Relaxed surfaces of TaCo3Ga2 (P-3m1)

Miller indices refer to the conventional cell with roughly a = 4.1 Å, c = 5.0 Å. A slab's termination, or an adsorbate's site, needn't be the most stable one. Unless it was free, the lattice is the bulk crystal's, which may come from another functional.

A (0001) slab (18 Co, 12 Ga and 6 Ta atoms, net moment 4.8 μB), relaxed in PBEsol:
36
Lattice="4.1064 0 0 0 7.1125 0 0 0 30.0953" pbc="T T F"
Co 0 0.051 7.819
Ga 0 2.397 8.314
Ga 2.053 5.92 8.282
Co 2.053 1.224 9.198
Co 0 4.732 9.227
Ta 2.053 3.567 9.883
Ta 0 0 10.021
Co 0 2.393 10.871
Co 2.053 5.903 10.901
Ga 2.053 1.195 11.667
Ga 0 4.73 11.678
Co 2.053 3.552 12.493
Co 0 0 12.567
Ga 0 2.372 13.366
Ga 2.053 5.924 13.375
Co 2.053 1.187 14.191
Co 0 4.74 14.195
Ta 2.053 3.554 15.034
Ta 0 0.002 15.061
Co 0 2.369 15.905
Co 2.053 5.929 15.901
Ga 2.053 1.184 16.729
Ga 0 4.745 16.72
Co 2.053 3.556 17.529
Co 0 0.004 17.602
Ga 0 2.361 18.428
Ga 2.053 5.939 18.417
Co 2.053 1.164 19.225
Co 0 4.766 19.194
Ta 2.053 3.557 20.074
Ta 0 7.102 20.213
Co 0 2.332 20.897
Co 2.053 5.936 20.868
Ga 2.053 1.159 21.781
Ga 0 4.749 21.813
Co 2.053 3.506 22.277

A (0001) slab (9 Co, 6 Ga and 3 Ta atoms, net moment 2.7 μB), relaxed in PBEsol with the first 8 atoms held:
18
Lattice="4.1064 0 0 -2.0532 3.5563 0 0 0 29.2515" pbc="T T F"
Co 0 0 11.671
Ga 0 2.371 12.515
Co 2.053 1.185 13.36
Ta 0 0 14.204
Co 0 2.371 15.048
Ga 2.053 1.185 15.893
Co 0 0 16.736
Ga 0 2.371 17.58
Ga 0 2.371 7.579
Co 2.053 1.185 8.474
Ta 0 0 9.05
Co 0 2.371 10.045
Ga 2.053 1.185 10.862
Co 2.053 1.185 18.369
Ta 0 0 19.284
Co 0 2.371 20.135
Ga 2.053 1.185 21.029
Co 0 0 21.508

A (01-12) slab (15 Co, 10 Ga and 5 Ta atoms, net moment 1.5 μB), relaxed in PBEsol:
30
Lattice="4.1064 0 0 0 8.7317 0 0 0 23.1522" pbc="T T F"
Ga 2.053 2.94 7.269
Ga 2.053 8.701 7.344
Ta 2.053 5.771 7.468
Co 0 1.532 7.61
Co 0 7.251 7.577
Co 0 4.275 7.674
Ta 0 0.008 9.452
Co 2.053 1.5 9.496
Ga 0 5.82 9.533
Co 2.053 7.213 9.506
Ga 0 2.898 9.592
Co 2.053 4.398 9.554
Ga 2.053 8.705 11.525
Co 0 1.413 11.585
Ta 2.053 2.897 11.576
Co 0 4.381 11.567
Ga 2.053 5.82 11.627
Co 0 7.263 11.576
Co 2.053 1.395 13.598
Ga 0 2.896 13.56
Co 2.053 7.312 13.647
Ga 0 8.705 13.62
Co 2.053 4.293 13.656
Ta 0 5.785 13.7
Co 0 1.519 15.478
Co 0 4.261 15.542
Co 0 7.274 15.575
Ta 2.053 0.022 15.685
Ga 2.053 5.825 15.808
Ga 2.053 2.854 15.883

A (11-20) slab (15 Co, 10 Ga and 5 Ta atoms, net moment 1.2 μB), relaxed in PBEsol:
30
Lattice="5.0651 0 0 0 7.1125 0 0 0 23.1128" pbc="T T F"
Ga 3.402 1.225 7.312
Ga 1.663 5.887 7.312
Ta 0 3.556 7.456
Co 0.881 1.19 7.569
Co 4.184 5.922 7.569
Co 2.533 3.556 7.662
Ta 0 0 9.456
Ga 1.687 2.339 9.535
Co 4.223 2.404 9.5
Co 0.842 4.709 9.5
Ga 3.378 4.774 9.535
Co 2.533 0 9.561
Co 0.876 1.188 11.556
Ga 3.416 1.18 11.556
Ta 0 3.556 11.556
Co 2.533 3.556 11.556
Ga 1.65 5.933 11.556
Co 4.189 5.924 11.556
Co 2.533 0 13.552
Ga 1.687 2.339 13.578
Co 4.223 2.404 13.612
Co 0.842 4.709 13.612
Ga 3.378 4.774 13.578
Ta 0 0 13.657
Co 0.881 1.19 15.544
Co 2.533 3.556 15.451
Co 4.184 5.922 15.544
Ta 0 3.556 15.657
Ga 3.402 1.225 15.8
Ga 1.663 5.887 15.8

A (10-10) slab (9 Co, 6 Ga and 3 Ta atoms, net moment 2.4 μB), relaxed in PBEsol:
18
Lattice="4.1064 0 0 0 5.0651 0 0 0 24.3834" pbc="T T F"
Ga 0 1.675 7.504
Co 0 4.185 7.637
Ta 2.053 0.005 8.527
Co 2.053 2.515 8.722
Co 0 0.831 9.871
Ga 0 3.363 9.855
Ga 2.053 1.666 11.014
Co 2.053 4.228 10.987
Ta 0 0 12.192
Co 0 2.533 12.192
Co 2.053 0.837 13.397
Ga 2.053 3.399 13.369
Ga 0 1.702 14.528
Co 0 4.234 14.513
Co 2.053 2.55 15.662
Ta 2.053 5.06 15.856
Co 0 0.88 16.746
Ga 0 3.39 16.88
